Relaxed structures from a DFT study of an adatom of Sn on free-standing monolayer 1T-SnSe2

They can include metastable forms and reference structures, such as a clean host or a free molecule. Learned potentials proposed many of the starting structures, and made any amorphous part.

A slab (Se72Sn37, charge +2), relaxed in r2SCAN+rVV10:
109
Lattice="22.8928 0 0 -11.4464 19.8258 0 0 0 19" pbc="T T F"
Se 3.886 4.449 6.962
Se 7.646 4.405 7.024
Se 11.427 4.405 7.024
Se 15.187 4.45 6.962
Se 5.728 7.727 7.024
Se 9.537 7.712 7.015
Se 13.346 7.728 7.024
Se 7.619 11.002 7.024
Se 11.455 11.002 7.024
Se 9.537 14.235 6.961
Se 1.856 1.106 7.13
Se 5.714 1.094 7.064
Se 9.537 1.096 7.064
Se 13.36 1.095 7.064
Se 17.217 1.105 7.13
Se -0.026 4.364 7.131
Se 19.098 4.363 7.131
Se -1.91 7.691 7.098
Se 1.894 7.709 7.064
Se 17.18 7.71 7.064
Se -3.811 11.014 7.09
Se -0.008 11.014 7.09
Se 3.807 11.02 7.064
Se 15.267 11.02 7.064
Se -5.724 14.327 7.089
Se -1.91 14.321 7.097
Se 1.904 14.327 7.089
Se 5.717 14.332 7.063
Se 13.356 14.332 7.063
Se -7.649 17.635 7.096
Se -3.822 17.62 7.089
Se 0.003 17.621 7.09
Se 3.831 17.635 7.097
Se 7.656 17.667 7.129
Se 11.419 17.667 7.129
Se 20.983 1.104 7.236
Sn 2.064 3.397 8.499
Sn 17.009 3.398 8.499
Sn 9.537 16.341 8.497
Sn 5.768 3.311 8.605
Sn 9.537 3.307 8.624
Sn 13.305 3.312 8.605
Sn 3.841 6.648 8.606
Sn 7.639 6.616 8.599
Sn 11.435 6.616 8.599
Sn 15.232 6.649 8.606
Sn 5.722 9.914 8.623
Sn 9.537 9.903 8.599
Sn 13.352 9.914 8.624
Sn 7.61 13.176 8.605
Sn 11.464 13.176 8.605
Sn 15.232 -0.002 8.671
Sn -3.828 6.637 8.672
Sn 0.008 6.637 8.672
Sn -5.726 9.926 8.653
Sn -1.91 9.925 8.676
Sn 1.906 9.926 8.653
Sn -7.623 13.213 8.652
Sn -3.814 13.221 8.676
Sn -0.005 13.221 8.676
Sn 3.804 13.213 8.652
Sn -9.523 16.501 8.671
Sn -5.716 16.518 8.675
Sn -1.91 16.52 8.676
Sn 1.897 16.518 8.675
Sn 5.704 16.502 8.671
Sn -7.604 19.823 8.672
Sn -3.807 19.822 8.653
Sn -0.012 19.823 8.652
Sn 7.604 19.814 8.75
Sn -1.91 3.335 8.752
Sn -11.423 19.813 8.75
Se 3.798 2.244 10.184
Se 7.627 2.211 10.215
Se 11.447 2.212 10.215
Se 15.276 2.244 10.185
Se 1.932 5.474 10.185
Se 5.722 5.51 10.175
Se 9.537 5.515 10.188
Se 13.351 5.51 10.175
Se 17.141 5.476 10.185
Se -3.825 8.812 10.25
Se 0.006 8.811 10.25
Se 3.819 8.808 10.215
Se 7.634 8.811 10.187
Se 11.44 8.81 10.188
Se 15.255 8.808 10.215
Se -5.73 12.115 10.243
Se 1.911 12.115 10.243
Se 5.728 12.116 10.214
Se 9.537 12.116 10.174
Se 13.345 12.116 10.214
Se -7.638 15.416 10.249
Se 3.819 15.416 10.249
Se 7.672 15.416 10.184
Se 11.402 15.416 10.183
Se -5.722 18.733 10.249
Se -1.909 18.732 10.243
Se 1.904 18.734 10.249
Se -1.911 5.522 10.276
Se -1.91 12.115 10.258
Se -3.82 15.423 10.258
Se 0 15.423 10.258
Se -9.529 18.721 10.274
Se 5.712 18.719 10.275
Se -0.013 2.199 10.385
Se 19.086 2.198 10.385
Se 9.539 18.738 10.383
Sn 20.985 1.102 12.039

A slab (Se72Sn37, charge +2), relaxed in r2SCAN+rVV10:
109
Lattice="22.8928 0 0 -11.4464 19.8258 0 0 0 19" pbc="T T F"
Se 1.961 1.132 7.046
Se 5.767 1.124 7.046
Se 17.124 1.124 7.041
Se 20.934 1.133 7.04
Se 3.857 4.433 7.046
Se 19.037 4.435 7.042
Se 9.536 14.268 7.042
Se 13.359 14.269 7.043
Se 11.448 17.563 7.042
Se 9.55 1.099 7.083
Se 13.344 1.099 7.082
Se 0.002 4.35 7.147
Se 7.657 4.421 7.058
Se 11.447 4.408 7.067
Se 15.237 4.421 7.056
Se -1.899 7.702 7.11
Se 1.901 7.701 7.111
Se 5.726 7.721 7.084
Se 9.541 7.71 7.068
Se 13.353 7.709 7.067
Se 17.168 7.721 7.083
Se -3.811 11.017 7.112
Se 0.001 11.013 7.123
Se 3.813 11.017 7.112
Se 7.624 11.007 7.083
Se 11.447 10.984 7.056
Se 15.271 11.007 7.083
Se -5.726 14.331 7.11
Se -1.908 14.32 7.123
Se 1.91 14.32 7.122
Se 5.728 14.33 7.109
Se -3.827 17.621 7.111
Se 0 17.619 7.112
Se 3.828 17.622 7.108
Se -7.678 17.652 7.148
Se 7.681 17.652 7.143
Sn -0.001 0 8.44
Sn 3.916 0.065 8.616
Sn 18.976 0.066 8.608
Sn 5.783 3.339 8.631
Sn 17.113 3.338 8.627
Sn 2.015 3.36 8.616
Sn 20.879 3.36 8.61
Sn 11.447 13.15 8.627
Sn 9.545 16.401 8.61
Sn 13.349 16.402 8.611
Sn 7.667 0.003 8.667
Sn 11.447 0 8.676
Sn 15.228 0.003 8.665
Sn 9.556 3.311 8.653
Sn 13.339 3.311 8.651
Sn -3.834 6.638 8.666
Sn 0.001 6.631 8.701
Sn 3.836 6.638 8.668
Sn 7.646 6.621 8.653
Sn 11.448 6.609 8.65
Sn 15.25 6.62 8.652
Sn -5.722 9.913 8.677
Sn -1.906 9.921 8.698
Sn 1.908 9.921 8.698
Sn 5.724 9.913 8.677
Sn 9.537 9.896 8.652
Sn 13.358 9.896 8.652
Sn -7.615 13.186 8.666
Sn -3.808 13.215 8.698
Sn 0.001 13.218 8.707
Sn 3.809 13.214 8.697
Sn 7.616 13.186 8.665
Sn -5.704 16.511 8.702
Sn -1.901 16.518 8.698
Sn 1.902 16.517 8.697
Sn 5.704 16.511 8.698
Se -0.001 2.141 10.212
Se 3.832 2.212 10.214
Se 7.632 2.209 10.231
Se 11.448 2.207 10.244
Se 15.264 2.209 10.229
Se 19.063 2.212 10.208
Se -1.918 5.481 10.243
Se 1.919 5.483 10.246
Se 5.729 5.505 10.232
Se 9.54 5.508 10.232
Se 13.355 5.508 10.232
Se 17.166 5.504 10.229
Se 7.636 8.811 10.244
Se 11.447 8.812 10.232
Se 15.259 8.81 10.244
Se 9.545 12.115 10.229
Se 13.349 12.114 10.229
Se -7.659 15.424 10.244
Se 7.659 15.425 10.242
Se 11.447 15.403 10.209
Se -5.738 18.747 10.246
Se 5.742 18.747 10.241
Se -9.592 18.757 10.214
Se 9.596 18.758 10.209
Se -3.816 8.808 10.265
Se 0.001 8.807 10.283
Se 3.818 8.809 10.266
Se -5.727 12.117 10.265
Se -1.909 12.115 10.283
Se 1.911 12.115 10.283
Se 5.728 12.118 10.265
Se -3.819 15.423 10.283
Se 0.001 15.423 10.283
Se 3.821 15.423 10.281
Se -1.909 18.728 10.265
Se 1.912 18.728 10.264
Sn 0.003 0.001 11.96

A slab (Se72Sn37), relaxed in r2SCAN+rVV10:
109
Lattice="22.8928 0 0 -11.4464 19.8258 0 0 0 19" pbc="T T F"
Se 9.538 1.1 7.343
Se 3.82 4.404 7.349
Se 7.629 4.408 7.348
Se 11.448 4.407 7.343
Se 15.259 4.404 7.339
Se 19.092 4.405 7.347
Se -1.905 7.706 7.33
Se 1.911 7.709 7.331
Se 5.727 7.708 7.349
Se 13.35 7.709 7.341
Se 17.17 7.71 7.324
Se -3.817 11.016 7.328
Se 0.005 11.016 7.331
Se 15.268 11.026 7.347
Se -5.729 14.309 7.348
Se -1.906 14.32 7.325
Se 1.916 14.307 7.349
Se -3.816 17.628 7.342
Se 0.001 17.627 7.341
Se 1.906 1.087 7.401
Se 5.721 1.101 7.358
Se 13.357 1.1 7.351
Se 17.175 1.086 7.395
Se 20.987 1.086 7.449
Se -0.01 4.405 7.352
Se 9.538 7.713 7.358
Se 3.811 11.024 7.353
Se 7.642 11.024 7.402
Se 11.435 11.025 7.399
Se 9.539 14.218 7.441
Se 5.738 14.326 7.45
Se 13.341 14.327 7.448
Se -7.645 17.629 7.399
Se 3.832 17.627 7.396
Se 7.546 17.672 7.44
Se 11.534 17.673 7.441
Sn 9.54 16.521 8.709
Sn 7.637 0.004 8.928
Sn 11.442 0.004 8.924
Sn 1.919 3.331 8.94
Sn 5.73 3.307 8.932
Sn 9.539 3.304 8.923
Sn 13.349 3.307 8.924
Sn 17.16 3.331 8.931
Sn -3.816 6.615 8.906
Sn 0.002 6.615 8.911
Sn 3.813 6.611 8.917
Sn 7.632 6.603 8.932
Sn 11.447 6.603 8.927
Sn 15.266 6.611 8.908
Sn -5.718 9.909 8.906
Sn -1.907 9.913 8.902
Sn 1.904 9.909 8.912
Sn 5.706 9.89 8.941
Sn 13.373 9.89 8.934
Sn -3.809 13.215 8.906
Sn -0.005 13.215 8.908
Sn -5.694 16.517 8.935
Sn -1.907 16.517 8.909
Sn 1.88 16.518 8.933
Sn 3.838 0.013 8.967
Sn 15.241 0.013 8.96
Sn 0.033 0.055 9.039
Sn 19.046 0.055 9.036
Sn -1.907 3.332 8.956
Sn 9.54 9.888 8.967
Sn -7.607 13.204 8.954
Sn 3.793 13.204 8.957
Sn 7.6 13.162 9.039
Sn 11.479 13.162 9.037
Sn -9.474 16.522 9.038
Sn 5.66 16.522 9.036
Se 3.837 2.216 10.524
Se 7.638 2.205 10.503
Se 11.444 2.205 10.499
Se 15.242 2.217 10.515
Se 19.04 2.278 10.546
Se -1.909 5.536 10.505
Se 1.916 5.537 10.502
Se 5.72 5.509 10.502
Se 9.541 5.501 10.502
Se 13.36 5.509 10.494
Se 17.162 5.537 10.494
Se -3.814 8.812 10.482
Se -0.002 8.813 10.486
Se 3.794 8.79 10.502
Se 7.631 8.787 10.524
Se 11.45 8.786 10.52
Se 15.285 8.789 10.494
Se 13.402 12.046 10.547
Se -5.697 12.101 10.503
Se -1.908 12.115 10.483
Se 1.883 12.103 10.507
Se -7.546 15.414 10.547
Se -3.784 15.412 10.495
Se -0.029 15.413 10.495
Se 3.732 15.416 10.548
Se -5.699 18.735 10.521
Se -1.906 18.719 10.495
Se 1.886 18.736 10.516
Se 0.036 2.278 10.55
Se 5.678 12.048 10.551
Se 9.54 12.088 10.586
Se -9.513 18.738 10.586
Se 5.698 18.74 10.582
Se 7.224 15.187 10.802
Se 11.856 15.184 10.801
Se 9.538 19.194 10.801
Sn 9.54 16.521 11.676

A slab (Se72Sn37), relaxed in r2SCAN+rVV10:
109
Lattice="22.8928 0 0 -11.4464 19.8258 0 0 0 19" pbc="T T F"
Se 2.079 1.198 7.126
Se 20.813 1.198 7.127
Se 11.446 17.424 7.132
Se 5.761 1.118 7.219
Se 17.133 1.119 7.219
Se 3.85 4.429 7.215
Se 7.657 4.421 7.235
Se 11.446 4.403 7.25
Se 15.238 4.421 7.236
Se 19.043 4.429 7.217
Se 11.447 10.989 7.241
Se 9.537 14.278 7.224
Se 13.357 14.277 7.225
Se 9.559 1.103 7.253
Se 13.334 1.103 7.253
Se 0 4.389 7.275
Se -1.893 7.723 7.254
Se 1.893 7.722 7.253
Se 5.736 7.728 7.25
Se 9.536 7.713 7.251
Se 13.357 7.714 7.252
Se 17.157 7.728 7.252
Se -3.815 11.017 7.267
Se -0.001 11.013 7.27
Se 3.816 11.017 7.265
Se 7.623 10.998 7.255
Se 15.269 10.998 7.256
Se -5.707 14.327 7.26
Se -1.911 14.32 7.273
Se 1.91 14.321 7.272
Se 5.707 14.326 7.258
Se -7.646 17.632 7.282
Se -3.814 17.604 7.258
Se 0 17.623 7.266
Se 3.813 17.605 7.257
Se 7.648 17.632 7.281
Sn 0 0.001 8.429
Sn 3.876 0.048 8.776
Sn 7.651 0.002 8.827
Sn 11.447 0.001 8.839
Sn 15.242 0.002 8.826
Sn 19.017 0.048 8.776
Sn 1.979 3.333 8.771
Sn 5.763 3.328 8.8
Sn 9.548 3.307 8.829
Sn 13.345 3.307 8.829
Sn 17.13 3.328 8.803
Sn 20.914 3.333 8.772
Sn -3.826 6.626 8.824
Sn 0 6.624 8.836
Sn 3.827 6.626 8.822
Sn 7.638 6.616 8.829
Sn 11.447 6.609 8.833
Sn 15.255 6.616 8.83
Sn -5.723 9.914 8.84
Sn -1.908 9.916 8.843
Sn 1.908 9.916 8.841
Sn 5.723 9.914 8.839
Sn 9.536 9.905 8.831
Sn 13.357 9.904 8.833
Sn -7.621 13.2 8.832
Sn -3.813 13.217 8.847
Sn 3.813 13.217 8.845
Sn 7.622 13.201 8.83
Sn 11.446 13.173 8.81
Sn 9.55 16.446 8.78
Sn 13.343 16.447 8.78
Sn -5.711 16.515 8.844
Sn -1.905 16.521 8.844
Sn 1.906 16.521 8.845
Sn 5.711 16.515 8.842
Sn 0 13.218 8.851
Se 3.83 2.214 10.369
Se 7.633 2.223 10.401
Se 11.447 2.204 10.413
Se 15.259 2.222 10.401
Se 19.064 2.213 10.37
Se 0 2.336 10.437
Se -1.91 5.489 10.39
Se 1.911 5.49 10.388
Se 5.74 5.5 10.399
Se 9.535 5.506 10.407
Se 13.358 5.505 10.408
Se 17.153 5.501 10.4
Se -3.817 8.815 10.417
Se 0.001 8.81 10.422
Se 3.817 8.815 10.416
Se 7.631 8.811 10.414
Se 11.446 8.816 10.41
Se 15.263 8.811 10.415
Se -5.719 12.111 10.421
Se -1.913 12.112 10.427
Se 1.914 12.111 10.426
Se 5.72 12.111 10.419
Se 9.553 12.104 10.406
Se 13.34 12.104 10.407
Se -7.648 15.428 10.398
Se -3.815 15.422 10.428
Se 0 15.428 10.427
Se 3.817 15.421 10.426
Se 7.647 15.427 10.397
Se 11.447 15.407 10.376
Se -9.425 18.66 10.442
Se -5.737 18.738 10.395
Se -1.902 18.725 10.419
Se 1.903 18.725 10.418
Se 5.737 18.737 10.395
Se 9.425 18.661 10.442
Sn 0 0.004 11.874

A slab (Se72Sn37), relaxed in r2SCAN+rVV10:
109
Lattice="22.8928 0 0 -11.4464 19.8258 0 0 0 19" pbc="T T F"
Se 5.805 1.138 7.017
Se 17.103 1.141 7.013
Se 11.457 10.927 7.018
Se 1.873 1.091 7.124
Se 9.553 1.099 7.072
Se 13.356 1.101 7.07
Se 21.04 1.097 7.117
Se 0.007 4.375 7.115
Se 3.818 4.405 7.088
Se 7.645 4.405 7.065
Se 11.456 4.402 7.064
Se 15.264 4.406 7.07
Se 19.089 4.409 7.092
Se -1.909 7.719 7.117
Se 1.919 7.718 7.11
Se 5.713 7.717 7.089
Se 9.548 7.7 7.065
Se 13.364 7.7 7.072
Se 17.195 7.72 7.103
Se -3.805 11.004 7.126
Se 0.004 11.013 7.126
Se 3.815 11.002 7.11
Se 7.634 11.014 7.088
Se 15.276 11.014 7.103
Se -5.738 14.328 7.132
Se -1.892 14.316 7.126
Se 1.9 14.317 7.117
Se 5.754 14.33 7.115
Se 9.531 14.356 7.125
Se 13.38 14.356 7.133
Se -7.649 17.584 7.133
Se -3.807 17.612 7.103
Se 0.005 17.598 7.103
Se 3.819 17.613 7.093
Se 7.663 17.579 7.117
Se 11.456 17.618 7.226
Sn 18.961 0.068 8.548
Sn 3.952 0.072 8.558
Sn 5.75 3.333 8.643
Sn 9.554 3.306 8.647
Sn 13.355 3.305 8.649
Sn 17.159 3.33 8.645
Sn 11.454 6.596 8.647
Sn 9.529 9.877 8.644
Sn 11.453 13.065 8.559
Sn 3.789 19.824 8.645
Sn 0.004 0.042 8.715
Sn 7.676 -0.001 8.652
Sn -1.912 3.324 8.69
Sn 1.927 3.323 8.69
Sn -3.807 6.614 8.685
Sn 0.008 6.609 8.695
Sn 3.822 6.615 8.675
Sn 7.637 6.607 8.661
Sn 15.272 6.605 8.67
Sn -5.707 9.906 8.694
Sn -1.898 9.911 8.705
Sn 1.913 9.911 8.697
Sn 5.722 9.906 8.675
Sn 13.378 9.876 8.652
Sn -7.611 13.192 8.705
Sn -3.805 13.212 8.712
Sn 0.007 13.211 8.705
Sn 3.82 13.212 8.695
Sn 7.625 13.193 8.69
Sn -9.494 16.497 8.726
Sn -5.691 16.519 8.705
Sn -1.893 16.513 8.693
Sn 1.908 16.513 8.685
Sn 5.705 16.517 8.691
Sn 9.505 16.498 8.717
Sn 0.009 19.821 8.67
Se 3.85 2.214 10.227
Se 7.639 2.203 10.217
Se 11.454 2.219 10.234
Se 15.269 2.2 10.216
Se 19.058 2.213 10.224
Se 5.726 5.493 10.244
Se 9.56 5.496 10.23
Se 13.345 5.494 10.234
Se 7.645 8.818 10.244
Se 11.451 8.806 10.217
Se 9.547 12.081 10.227
Se 13.355 12.081 10.236
Se -5.693 18.743 10.235
Se 5.706 18.738 10.224
Se 0.007 2.211 10.28
Se -1.921 5.493 10.275
Se 1.938 5.494 10.271
Se 17.183 5.489 10.251
Se -3.809 8.804 10.276
Se 0.01 8.816 10.28
Se 3.827 8.806 10.264
Se 15.26 8.816 10.257
Se -5.736 12.098 10.289
Se -1.889 12.106 10.289
Se 1.91 12.106 10.28
Se 5.75 12.097 10.271
Se -7.619 15.414 10.294
Se -3.806 15.442 10.289
Se 0.01 15.419 10.276
Se 3.822 15.44 10.275
Se 7.628 15.411 10.281
Se -1.912 18.725 10.257
Se 1.931 18.723 10.251
Se 11.448 15.439 10.364
Se -9.553 18.715 10.362
Se 9.562 18.711 10.36
Sn 11.454 17.62 11.987

A slab (Se72Sn37, net moment 2 μB), relaxed in r2SCAN+rVV10:
109
Lattice="22.8928 0 0 -11.4464 19.8258 0 0 0 19" pbc="T T F"
Se 5.787 1.137 6.997
Se 17.107 1.139 7.013
Se 11.447 10.942 7.001
Se 1.875 1.081 7.146
Se 9.552 1.103 7.051
Se 13.347 1.094 7.056
Se 0.006 4.391 7.133
Se 3.797 4.414 7.099
Se 7.64 4.423 7.059
Se 11.442 4.41 7.051
Se 15.266 4.419 7.06
Se 19.083 4.409 7.101
Se -1.904 7.71 7.122
Se 1.904 7.706 7.125
Se 5.711 7.717 7.102
Se 9.53 7.694 7.061
Se 13.36 7.697 7.056
Se 17.183 7.707 7.092
Se -3.805 11.017 7.108
Se -0.003 11.016 7.124
Se 3.817 11.019 7.123
Se 7.617 11.029 7.1
Se 15.258 11.026 7.082
Se -5.743 14.328 7.108
Se -1.905 14.306 7.104
Se 1.91 14.313 7.116
Se 5.742 14.319 7.13
Se 13.343 14.346 7.13
Se 9.54 14.356 7.147
Se -7.664 17.619 7.128
Se -3.827 17.622 7.076
Se 0.009 17.615 7.084
Se 3.818 17.62 7.095
Se 21.016 1.067 7.154
Se 7.676 17.615 7.152
Se 11.431 17.634 7.243
Sn 3.956 0.08 8.541
Sn 11.447 13.057 8.545
Sn 7.671 0.004 8.628
Sn 11.447 0 8.648
Sn 15.223 0.002 8.644
Sn 18.938 0.081 8.559
Sn 5.745 3.336 8.641
Sn 9.547 3.309 8.634
Sn 13.347 3.309 8.636
Sn 17.149 3.338 8.648
Sn 11.447 6.6 8.636
Sn 9.522 9.878 8.644
Sn 13.37 9.878 8.633
Sn -1.916 3.325 8.713
Sn 1.92 3.328 8.709
Sn -3.814 6.617 8.686
Sn 0 6.614 8.711
Sn 3.816 6.618 8.69
Sn 7.631 6.608 8.661
Sn 15.262 6.61 8.655
Sn -5.717 9.91 8.673
Sn -1.906 9.915 8.7
Sn 1.906 9.914 8.707
Sn 5.716 9.909 8.69
Sn -7.619 13.199 8.685
Sn -3.812 13.216 8.688
Sn -0.001 13.215 8.696
Sn 3.811 13.214 8.707
Sn 7.618 13.197 8.709
Sn -9.508 16.502 8.739
Sn -5.702 16.521 8.682
Sn -1.902 16.518 8.665
Sn 1.901 16.516 8.678
Sn 5.7 16.518 8.708
Sn 0.006 0.036 8.756
Sn 9.509 16.502 8.756
Se 3.841 2.182 10.227
Se 7.642 2.196 10.206
Se 11.442 2.205 10.218
Se 15.265 2.199 10.212
Se 19.042 2.186 10.237
Se 9.55 5.501 10.222
Se 13.348 5.509 10.221
Se 17.165 5.502 10.248
Se 11.456 8.804 10.209
Se 15.248 8.81 10.239
Se 9.568 12.106 10.229
Se 13.333 12.098 10.216
Se -1.913 18.738 10.233
Se 1.91 18.731 10.241
Se -5.716 18.755 10.212
Se 5.719 18.763 10.233
Se 0.013 2.208 10.309
Se -1.922 5.513 10.288
Se 1.923 5.505 10.288
Se 5.73 5.504 10.25
Se -3.817 8.808 10.269
Se -0.007 8.812 10.288
Se 3.826 8.806 10.279
Se 7.637 8.807 10.252
Se -5.734 12.116 10.266
Se -1.91 12.12 10.275
Se 1.903 12.124 10.285
Se 5.733 12.107 10.286
Se -7.608 15.406 10.287
Se -3.819 15.432 10.262
Se 0.001 15.423 10.262
Se 3.803 15.43 10.282
Se 7.629 15.407 10.308
Se 11.439 15.422 10.394
Se -9.543 18.729 10.392
Se 9.553 18.72 10.399
Sn 11.458 17.617 12.003

A slab (Se72Sn37, charge +1, net moment 1 μB), relaxed in r2SCAN+rVV10:
109
Lattice="22.8928 0 0 -11.4464 19.8258 0 0 0 19" pbc="T T F"
Se 5.8 1.141 7
Se 17.101 1.143 6.993
Se 11.452 10.932 7.002
Se 1.883 1.075 7.123
Se 9.554 1.103 7.059
Se 13.345 1.104 7.056
Se 21.021 1.077 7.119
Se 0.005 4.38 7.095
Se 3.816 4.404 7.075
Se 7.644 4.414 7.057
Se 11.45 4.406 7.054
Se 15.257 4.416 7.055
Se 19.086 4.406 7.074
Se -1.906 7.713 7.089
Se 1.914 7.712 7.087
Se 5.721 7.714 7.078
Se 9.54 7.699 7.058
Se 13.362 7.7 7.06
Se 17.181 7.717 7.082
Se -3.812 11.014 7.096
Se 0.003 11.015 7.094
Se 3.819 11.012 7.089
Se 7.635 11.018 7.078
Se 15.268 11.02 7.086
Se -5.742 14.332 7.11
Se -1.903 14.32 7.096
Se 1.909 14.32 7.091
Se 5.75 14.331 7.099
Se 9.55 14.356 7.126
Se 13.354 14.356 7.131
Se -7.662 17.607 7.131
Se -3.815 17.618 7.086
Se 0.002 17.613 7.083
Se 3.822 17.619 7.076
Se 7.672 17.606 7.121
Se 11.453 17.621 7.225
Sn 3.96 0.081 8.536
Sn 18.942 0.08 8.529
Sn 11.451 13.055 8.539
Sn 7.676 0.003 8.639
Sn 15.226 0.003 8.631
Sn 5.751 3.338 8.633
Sn 9.552 3.309 8.638
Sn 13.35 3.309 8.636
Sn 17.151 3.338 8.629
Sn 11.451 6.599 8.639
Sn 9.526 9.876 8.635
Sn 13.376 9.875 8.639
Sn 0.004 0.038 8.724
Sn 11.451 -0.001 8.655
Sn -1.915 3.329 8.672
Sn 1.923 3.329 8.674
Sn -3.811 6.619 8.661
Sn 0.004 6.616 8.669
Sn 3.819 6.619 8.659
Sn 7.635 6.609 8.653
Sn 15.267 6.609 8.655
Sn -5.71 9.908 8.668
Sn -1.901 9.914 8.673
Sn 1.909 9.914 8.669
Sn 5.718 9.908 8.66
Sn -7.611 13.195 8.688
Sn -3.805 13.213 8.682
Sn 0.004 13.214 8.674
Sn 3.813 13.213 8.672
Sn 7.62 13.195 8.678
Sn -9.501 16.502 8.732
Sn -5.692 16.519 8.688
Sn -1.895 16.516 8.669
Sn 1.904 16.516 8.663
Sn 5.701 16.519 8.676
Sn 9.51 16.502 8.726
Se 3.842 2.195 10.209
Se 7.634 2.204 10.207
Se 11.452 2.213 10.222
Se 15.268 2.202 10.203
Se 19.058 2.194 10.204
Se 5.723 5.501 10.234
Se 9.55 5.503 10.223
Se 13.351 5.501 10.223
Se 17.179 5.499 10.234
Se -3.81 8.809 10.249
Se 3.819 8.811 10.244
Se 7.638 8.817 10.235
Se 11.45 8.811 10.209
Se 15.263 8.816 10.24
Se 9.561 12.099 10.212
Se 13.337 12.099 10.217
Se -1.91 18.725 10.24
Se 1.921 18.725 10.235
Se 5.724 18.75 10.206
Se -5.715 18.752 10.215
Se 0.004 2.215 10.27
Se -1.915 5.503 10.251
Se 1.924 5.504 10.251
Se 0.005 8.814 10.251
Se -5.727 12.106 10.264
Se -1.898 12.112 10.257
Se 1.909 12.112 10.253
Se 5.736 12.107 10.254
Se -7.618 15.415 10.283
Se -3.807 15.432 10.264
Se 0.006 15.42 10.25
Se 3.818 15.432 10.254
Se 7.625 15.415 10.273
Se 11.449 15.437 10.37
Se -9.551 18.717 10.368
Se 9.555 18.718 10.363
Sn 11.447 17.627 12.007

A slab (Se72Sn37, charge +1, net moment 1 μB), relaxed in r2SCAN+rVV10:
109
Lattice="22.8928 0 0 -11.4464 19.8258 0 0 0 19" pbc="T T F"
Se 1.951 1.125 7.119
Se 5.751 1.117 7.14
Se 9.537 1.101 7.15
Se 13.325 1.119 7.13
Se 17.13 1.127 7.107
Se 11.447 4.407 7.149
Se 9.539 7.677 7.135
Se 7.633 10.965 7.108
Se 11.449 10.967 7.115
Se 9.543 14.203 7.065
Se -7.589 17.647 7.121
Se 3.774 17.648 7.103
Se 7.534 17.681 7.061
Se 11.55 17.681 7.072
Se 20.989 1.064 7.198
Se -0.011 4.405 7.172
Se 3.826 4.418 7.159
Se 7.63 4.406 7.151
Se 15.253 4.421 7.154
Se 19.092 4.406 7.17
Se -1.907 7.706 7.182
Se 1.907 7.709 7.175
Se 5.717 7.693 7.154
Se 13.362 7.696 7.158
Se 17.171 7.712 7.178
Se -3.82 11.017 7.184
Se 0.003 11.016 7.178
Se 3.81 11.024 7.163
Se 15.268 11.027 7.176
Se -5.731 14.309 7.177
Se -1.91 14.318 7.175
Se 1.913 14.308 7.162
Se 5.758 14.338 7.189
Se 13.324 14.339 7.205
Se -3.801 17.625 7.159
Se -0.019 17.625 7.151
Sn 9.539 16.522 8.431
Sn 0.095 0.044 8.675
Sn 3.869 0.031 8.708
Sn 7.646 0.005 8.734
Sn 11.433 0.005 8.727
Sn 15.209 0.031 8.693
Sn 18.983 0.044 8.666
Sn 1.924 3.328 8.737
Sn 5.735 3.315 8.735
Sn 9.539 3.305 8.735
Sn 13.344 3.315 8.728
Sn 17.155 3.328 8.729
Sn 3.816 6.609 8.746
Sn 7.628 6.594 8.731
Sn 11.45 6.594 8.732
Sn 15.263 6.609 8.747
Sn 5.711 9.888 8.728
Sn 9.539 9.852 8.7
Sn 13.367 9.888 8.737
Sn 7.641 13.113 8.664
Sn 11.438 13.113 8.674
Sn 3.8 13.208 8.749
Sn -5.695 16.524 8.74
Sn -1.907 16.522 8.745
Sn 1.88 16.523 8.724
Sn -9.453 16.582 8.679
Sn 5.638 16.582 8.661
Sn -1.907 3.323 8.76
Sn -3.814 6.615 8.757
Sn 0 6.615 8.757
Sn -5.717 9.911 8.761
Sn -1.907 9.913 8.763
Sn 1.903 9.911 8.753
Sn -7.614 13.208 8.767
Sn -3.81 13.214 8.76
Sn -0.004 13.214 8.752
Se 0.003 2.175 10.308
Se 3.826 2.198 10.309
Se 7.628 2.201 10.314
Se 11.452 2.2 10.309
Se 15.252 2.195 10.298
Se 19.073 2.173 10.302
Se -1.907 5.504 10.341
Se 1.909 5.509 10.33
Se 5.724 5.509 10.32
Se 9.539 5.512 10.312
Se 13.354 5.506 10.319
Se 17.17 5.506 10.328
Se -3.818 8.808 10.342
Se 0.007 8.81 10.339
Se 3.816 8.813 10.326
Se 7.641 8.808 10.301
Se 11.435 8.806 10.305
Se 15.263 8.81 10.332
Se -5.724 12.117 10.346
Se -1.904 12.122 10.34
Se 1.913 12.119 10.334
Se 5.749 12.129 10.297
Se 9.536 12.101 10.268
Se 13.327 12.127 10.31
Se -7.653 15.438 10.313
Se -3.812 15.421 10.332
Se 0.003 15.421 10.324
Se 3.839 15.438 10.294
Se 7.641 15.426 10.269
Se 11.434 15.426 10.28
Se -9.526 18.733 10.277
Se -5.722 18.737 10.31
Se -1.905 18.725 10.318
Se 1.91 18.736 10.296
Se 5.708 18.731 10.262
Se 9.536 18.712 10.276
Sn 9.532 16.521 11.939
